Relaxed surfaces of Cs2TeWO6 (P213)

Miller indices refer to the conventional cell with roughly a = 9.1 Å. A slab's termination, or an adsorbate's site, needn't be the most stable one. Unless it was free, the lattice is the bulk crystal's, which may come from another functional.

A (100) slab (16 Cs, 48 O, 8 Te and 8 W atoms), relaxed in r2SCAN:
80
Lattice="8.9945 0 0 0 8.9945 0 0 0 34.9548" pbc="T T F"
O 7.59 5.981 7.795
O 7.078 8.949 8.247
O 4.918 6.799 8.427
W 6.613 7.148 8.639
Te 6.699 1.85 8.687
O 4.901 1.847 8.799
Cs 8.952 4.56 10.3
O 6.951 6.909 10.355
O 7.221 1.836 10.472
Cs 4.445 4.483 10.645
Cs 0.46 8.907 10.582
Cs 4.169 8.791 10.849
O 2.163 2.525 11.033
O 1.851 6.472 11.309
O 5.192 1.856 12.506
O 6.972 3.873 12.531
O 0.024 2.076 12.771
W 6.912 2.134 12.844
Te 1.848 2.593 12.834
O 7.265 8.945 12.849
O 1.703 4.458 13.138
O 3.861 6.367 13.07
W 2.105 6.578 13.059
O 2.032 8.348 13.221
Te 7.106 7.125 13.314
O 8.912 6.663 13.477
O 6.872 2.115 14.608
Cs 4.295 0.251 14.991
Cs 4.733 4.329 14.968
O 6.62 7.262 15.137
O 2.192 6.317 15.276
Cs 0.205 0.264 15.444
Cs 8.785 4.35 15.475
O 2.566 2.556 15.88
O 4.431 6.918 16.986
Te 2.615 6.448 17.101
O 6.491 5.159 17.173
O 8.366 7.08 17.213
O 6.286 0.146 17.346
W 6.605 6.918 17.32
W 2.39 2.421 17.635
O 2.709 4.643 17.609
O 0.628 2.582 17.741
O 2.504 0.662 17.781
Te 6.38 1.951 17.854
O 4.564 2.421 17.969
O 6.428 7.053 19.075
Cs 8.79 4.761 19.51
Cs 0.209 8.847 19.48
O 6.802 1.82 19.678
O 2.374 2.765 19.818
Cs 4.699 4.748 19.964
Cs 4.262 8.827 19.987
O 2.123 6.612 20.347
O 0.082 2.166 21.478
Te 1.889 2.628 21.641
O 6.963 3.851 21.733
O 7.291 8.956 21.817
O 5.134 1.87 21.885
W 6.89 2.081 21.896
O 1.73 4.448 22.106
W 2.082 6.631 22.111
Te 7.147 7.09 22.121
O 8.971 6.574 22.183
O 3.802 6.354 22.449
O 2.022 8.37 22.424
O 7.143 1.975 23.645
O 6.831 7.023 23.922
Cs 4.825 4.293 24.106
Cs 4.549 8.981 24.31
Cs 8.535 4.41 24.373
O 1.773 6.333 24.483
O 2.043 2.412 24.6
Cs 0.042 0.063 24.655
O 4.093 6.344 26.156
W 2.381 2.651 26.316
Te 2.296 6.348 26.268
O 4.076 2.301 26.528
O 1.917 4.452 26.708
O 1.404 1.484 27.16

A (100) slab (16 Cs, 48 O, 8 Te and 8 W atoms), relaxed in r2SCAN with the first 44 atoms held:
80
Lattice="8.9945 0 0 0 8.9945 0 0 0 34.2225" pbc="T T F"
Cs 4.302 0.196 12.418
O 6.641 7.204 12.541
O 2.144 6.288 12.687
Cs 0.226 0.226 12.84
Cs 8.799 4.302 12.81
O 2.542 2.486 13.23
O 4.424 6.851 14.405
Te 2.604 6.39 14.507
O 6.509 5.113 14.57
O 8.379 7.039 14.626
W 6.622 6.87 14.738
O 6.288 0.073 14.758
W 2.373 2.373 14.987
O 2.706 4.57 14.968
O 0.616 2.542 15.1
O 2.486 0.616 15.156
Te 6.39 1.893 15.218
O 4.57 2.354 15.321
O 6.453 6.983 16.495
Cs 8.769 4.723 16.885
Cs 0.196 8.799 16.916
O 6.851 1.791 17.038
O 2.354 2.706 17.184
Cs 4.693 4.693 17.307
Cs 4.271 8.769 17.337
O 1.956 6.509 17.727
O 0.073 2.144 18.902
Te 1.893 2.604 19.004
O 5.113 1.956 19.123
O 6.983 3.881 19.067
W 6.87 2.124 19.236
O 7.204 8.921 19.255
O 1.791 4.424 19.465
W 2.124 6.622 19.484
O 3.881 6.453 19.597
Te 7.101 7.101 19.715
O 2.012 8.379 19.653
O 8.921 6.641 19.818
O 7.039 2.012 20.993
Cs 4.302 0.196 21.413
Cs 4.723 4.271 21.383
O 6.641 7.204 21.535
O 2.144 6.288 21.682
Cs 8.799 4.302 21.804
Cs 3.507 8.916 7.954
Cs 4.439 4.522 8.197
O 2.292 2.542 8.335
O 1.736 6.586 8.607
O 5.547 1.619 9.258
O 8.77 2.198 9.641
Te 1.633 2.607 10.03
O 6.71 3.92 10.041
W 6.929 2.178 10.215
W 1.983 6.633 10.337
O 1.633 4.43 10.407
O 3.737 6.301 10.38
O 7.445 8.951 10.393
O 2.039 8.389 10.585
Te 7.184 7.155 10.733
O 8.965 6.608 10.98
O 6.648 2.039 11.954
Cs 4.665 4.373 12.378
Cs 0.168 0.124 21.845
O 2.15 2.458 22.268
O 4.468 6.884 23.243
Te 2.687 6.337 23.49
O 6.536 5.102 23.637
O 6.13 0.067 23.815
O 2.948 4.541 23.83
O 8.234 7.191 23.842
W 6.48 6.859 23.886
W 2.432 2.319 24.008
O 2.213 0.577 24.181
Te 6.131 1.89 24.193
O 4.272 2.299 24.582
O 1.049 2.878 24.964
O 6.233 6.906 25.615
O 6.789 1.956 25.887
Cs 8.936 8.97 26.026
Cs 8.004 4.576 26.268

A (110) slab (16 Cs, 48 O, 8 Te and 8 W atoms), relaxed in r2SCAN with the first 32 atoms held:
80
Lattice="8.9945 0 0 0 12.7201 0 0 0 29.1449" pbc="T T F"
Te 2.604 3.18 12.48
O 5.113 9.5 12.608
O 0.073 9.79 12.585
O 4.424 3.578 12.733
W 6.87 9.54 12.807
Cs 8.769 0.319 12.982
W 6.622 3.356 12.982
O 8.379 3.555 13.022
Cs 4.302 6.637 12.982
Te 1.893 10.043 12.982
Cs 4.693 0 13.259
Cs 0.226 6.36 13.302
O 6.983 10.902 13.93
O 7.039 8.218 13.97
O 6.453 2.193 14.305
O 6.288 4.896 14.55
O 1.791 11.004 14.595
O 1.956 0.987 14.84
O 2.486 4.998 15.215
O 2.542 7.682 15.175
Cs 4.723 9.54 15.843
Cs 0.196 3.18 15.886
O 3.881 12.345 16.123
Cs 4.271 2.861 16.162
Te 6.39 5.857 16.162
Cs 8.799 9.263 16.162
W 2.124 12.544 16.162
W 2.373 6.36 16.338
O 8.921 12.322 16.412
O 0.616 6.4 16.537
O 4.57 6.11 16.56
Te 7.101 0 16.665
O 1.49 6.048 8.297
O 6.347 11.02 8.396
O 2.747 1.005 8.789
O 2.445 10.969 8.87
Cs 0.003 9.493 9.112
Cs 0.163 2.581 9.373
Cs 4.692 3.024 9.394
Cs 4.455 8.988 9.512
O 3.854 5.99 9.675
W 2.1 6.019 9.926
Te 6.336 12.081 9.868
W 2.431 12.384 9.891
O 0.677 12.609 10.121
Te 7.168 6.189 10.381
O 4.498 12.168 10.355
O 8.934 5.622 10.49
O 1.912 7.591 10.719
O 2.185 4.357 10.996
O 6.968 10.79 11.105
O 7.175 7.878 11.185
O 2.675 1.65 11.484
O 6.528 2.276 11.579
O 6.474 5.137 11.758
O 2.355 11.438 11.828
O 6.853 4.462 17.317
O 1.977 10.763 17.387
O 2.031 0.904 17.566
O 7.172 1.53 17.661
O 2.47 5.11 18.04
O 2.678 8.022 17.96
O 6.682 11.543 18.149
O 6.41 8.31 18.426
O 4.437 10.278 18.655
O 0.001 3.732 18.789
Te 2.671 9.711 18.764
O 5.175 3.291 19.024
W 6.597 9.881 19.219
W 6.928 3.516 19.254
Te 1.839 3.819 19.277
O 8.351 9.91 19.47
Cs 8.952 6.912 19.633
Cs 0.194 0.156 19.751
Cs 4.661 0.599 19.772
Cs 4.5 6.407 20.033
O 6.942 4.931 20.275
O 7.244 2.175 20.356
O 1.849 4.88 20.749
O 5.987 9.852 20.848

A (201) slab (24 Cs, 72 O, 12 Te and 12 W atoms), relaxed in r2SCAN with the first 58 atoms held:
120
Lattice="8.9945 0 0 0 20.1123 0 0 0 30.4319" pbc="T T F"
Cs 4.271 5.731 12.3
O 2.706 11.08 12.326
Cs 0.226 16.191 12.502
O 7.039 18.165 12.548
Te 2.604 12.914 12.728
O 4.424 13.372 12.842
O 6.851 7.668 12.934
W 6.622 13.24 13.149
O 8.379 13.441 13.124
O 3.881 2.649 13.286
W 2.124 2.85 13.26
O 2.354 8.422 13.475
O 8.921 2.718 13.567
Te 7.101 3.176 13.682
O 2.542 18.038 13.861
Cs 4.723 20.011 13.907
O 7.204 5.009 14.084
Cs 8.769 10.359 14.109
O 6.288 15.197 14.149
O 2.012 4.346 14.197
Cs 8.799 19.85 14.298
Cs 4.693 10.144 14.473
O 2.486 15.504 14.748
O 0.073 7.15 14.76
O 6.453 12.555 14.771
O 5.113 6.883 14.873
W 6.87 6.984 15.049
O 2.144 1.569 15.077
Te 1.893 7.516 15.057
O 6.641 2.453 15.355
Te 6.39 16.618 15.375
W 2.373 17.151 15.383
O 0.616 17.252 15.559
O 6.983 8.631 15.684
O 1.956 11.58 15.661
O 4.57 16.985 15.672
Cs 0.196 13.991 15.959
Cs 4.302 4.285 16.134
O 6.509 19.788 16.235
O 1.791 8.938 16.283
Cs 4.271 13.776 16.323
O 2.706 19.125 16.348
Cs 0.226 4.123 16.525
O 7.039 6.097 16.57
Te 2.604 0.847 16.75
O 4.424 1.304 16.865
O 6.851 15.713 16.957
O 8.379 1.374 17.146
W 6.622 1.172 17.172
O 3.881 10.694 17.308
W 2.124 10.895 17.283
O 2.354 16.467 17.497
O 8.921 10.763 17.59
Te 7.101 11.221 17.704
O 2.542 5.97 17.884
Cs 4.723 7.944 17.93
O 7.204 13.054 18.106
Cs 8.769 18.404 18.132
O 5.454 5.847 7.882
Cs 3.03 7.72 8.029
O 8.267 5.703 8.551
O 7.896 14.437 8.801
W 6.64 5.865 9.167
O 2.008 0.626 9.604
Te 6.648 15.42 9.648
O 2.61 10.024 9.746
Cs 8.838 2.488 9.769
O 7.712 17.059 9.928
Cs 0.029 12.123 10.017
Cs 4.582 2.01 10.13
O 6.425 7.447 10.146
O 6.355 4.494 10.248
O 5.375 18.325 10.39
O 7.013 0.334 10.696
O 2.569 7.577 10.822
W 7.035 18.662 10.861
O 0.22 18.949 11.043
Te 1.937 19.676 11.088
O 2.19 13.757 11.165
W 2.356 9.29 11.314
O 0.597 9.354 11.439
O 6.648 14.696 11.389
Te 6.449 8.859 11.546
O 1.935 3.534 11.636
O 4.644 8.988 11.726
Cs 0.323 6.074 11.887
Cs 4.079 16.232 12.078
O 6.549 11.741 12.198
O 1.768 0.908 12.436
O 6.266 3.115 17.996
O 2.052 12.394 18.234
Cs 8.577 7.903 18.353
Cs 4.82 18.061 18.545
O 0.146 15.147 18.706
O 6.433 0.488 18.796
Te 1.951 15.275 18.886
O 2.15 9.439 19.043
O 5.094 14.78 18.993
W 6.854 14.844 19.118
Te 6.434 4.459 19.344
O 6.687 10.377 19.267
O 4.717 5.186 19.389
W 2.538 5.473 19.57
O 7.066 16.557 19.609
O 2.516 3.688 19.736
O 0.878 5.809 20.042
O 1.858 19.641 20.184
Cs 0.085 2.013 20.302
O 1.928 16.687 20.286
Cs 4.526 12.012 20.415
O 3.214 7.075 20.504
Cs 4.34 1.535 20.663
O 7.107 14.111 20.686
O 6.505 3.396 20.828
Te 2.151 8.714 20.784
W 2.143 18.269 21.265
O 3.399 9.698 21.631
O 3.77 18.432 21.881
Cs 7.527 16.415 22.403
O 0.957 18.288 22.55

A (211) slab (24 Cs, 72 O, 12 Te and 12 W atoms), relaxed in r2SCAN with the first 55 atoms held:
120
Lattice="12.7201 0 0 0 15.5789 0 0 0 29.8232" pbc="T T F"
O 2.805 4.805 12.499
O 7.722 9.998 12.625
O 5.038 10.063 12.648
Te 0.503 1.093 12.689
Cs 6.041 5.063 12.794
O 9.291 5.56 12.809
Cs 6.083 12.869 12.819
O 9.142 13.144 12.775
W 0.176 9.016 12.877
W 6.36 9.016 13.182
Cs 0 5.063 13.348
Cs 0 12.869 13.299
O 3.22 13.644 13.265
Te 6.36 1.093 13.559
O 11.773 7.839 13.572
O 1.966 7.951 13.654
O 1.862 0.367 13.766
O 10.488 15.256 13.835
O 7.575 15.296 13.968
O 4.748 0.367 14.198
O 7.678 7.543 14.199
O 4.792 7.951 14.343
O 0.375 10.063 14.289
Te 9.037 6.286 14.525
Cs 9.86 10.256 14.63
Cs 9.817 2.483 14.655
W 9.364 14.209 14.713
Cs 3.18 2.935 14.815
Te 3.18 7.107 14.815
Cs 3.18 10.777 14.815
W 3.18 14.496 14.815
O 6.758 2.35 14.899
O 6.61 10.103 15.104
O 7.824 12.736 15.346
O 10.527 13.032 15.339
O 8.076 4.91 15.372
O 12.681 2.646 15.534
O 5.373 4.805 15.648
O 1.818 13.644 15.555
O 4.502 13.644 15.624
O 9.165 15.191 16.171
O 1.362 4.805 16.297
O 11.398 4.87 16.32
O 2.782 7.951 16.447
Te 6.863 11.479 16.361
O 2.93 0.367 16.481
W 6.536 3.823 16.549
Cs 12.443 7.676 16.491
Cs 12.401 15.448 16.466
W 0 3.823 16.854
O 9.58 8.451 16.937
Cs 6.36 7.676 16.97
Cs 6.36 15.448 17.02
O 5.413 2.646 17.244
O 8.326 2.758 17.326
O 12.034 12.782 7.974
Cs 0.2 2.012 8.521
Cs 12.176 10.074 8.68
O 11.407 15.289 8.889
O 1.29 14.538 8.953
O 2.286 10.166 9.167
O 10.471 3.669 9.341
W 12.397 13.875 9.28
O 3.298 4.284 9.664
Te 12.67 6.194 9.951
O 8.139 13.316 10.211
O 0.674 12.239 10.402
O 0.721 4.635 10.528
Te 2.291 11.296 10.602
O 10.936 5.946 10.75
O 11.03 13.356 10.722
Cs 3.379 15.221 10.737
Cs 9.396 0.441 10.778
Cs 3.583 7.763 10.781
O 8.233 3.922 10.89
W 9.955 4.217 10.92
Cs 9.175 8.231 11.015
O 0.537 7.484 11.142
Te 9.433 12.39 11.089
W 2.846 3.604 11.203
O 1.528 2.203 11.41
O 0.273 15.332 11.493
O 4.235 2.625 11.664
O 6.323 7.816 11.882
O 11.742 9.902 11.873
O 1.776 10.034 11.916
O 10.742 3.048 11.981
Te 12.464 11.694 17.35
O 8.319 10.902 17.35
O 11.215 2.49 17.846
O 4.156 9.674 17.821
O 6.786 4.898 17.923
O 1.35 2.221 17.999
O 0.982 10.557 18.057
Te 2.684 0.973 18.202
O 10.839 11.03 18.243
W 9.726 9.418 18.407
Te 9.539 1.957 18.52
O 1.677 6.941 18.538
W 3.204 8.33 18.51
O 12.541 13.154 18.49
Cs 9.542 5.635 18.642
O 1.702 14.948 18.64
Cs 9.509 13.581 18.746
O 12.678 4.668 18.789
O 4.427 7.22 19.055
O 10.987 8.502 19.246
Cs 3.334 11.983 19.193
O 8.367 9.198 19.473
Cs 4.704 4.416 19.849
Te 0.765 5.985 19.881
O 9.449 3.011 20.012
O 2.597 9.105 19.974
W 0.577 14.505 20.191
O 11.615 15.052 20.226
O 2.013 4.952 20.704
Cs 0.077 10.13 20.946
Cs 12.363 2.519 20.984
O 0.893 13.005 21.056
O 1.376 0.154 21.154
